Relaxed crystal structures

Cu2HfIn (P63/mmc), relaxed in r2SCAN:
{"group": "P6_3/mmc", "cell": {"a": 4.351, "c": 7.976}, "sites": [["Cu", "4f", "1/3", "2/3", 0.5975], ["Hf", "2c", "1/3", "2/3", 0.25], ["In", "2a", 0, 0, 0]]}
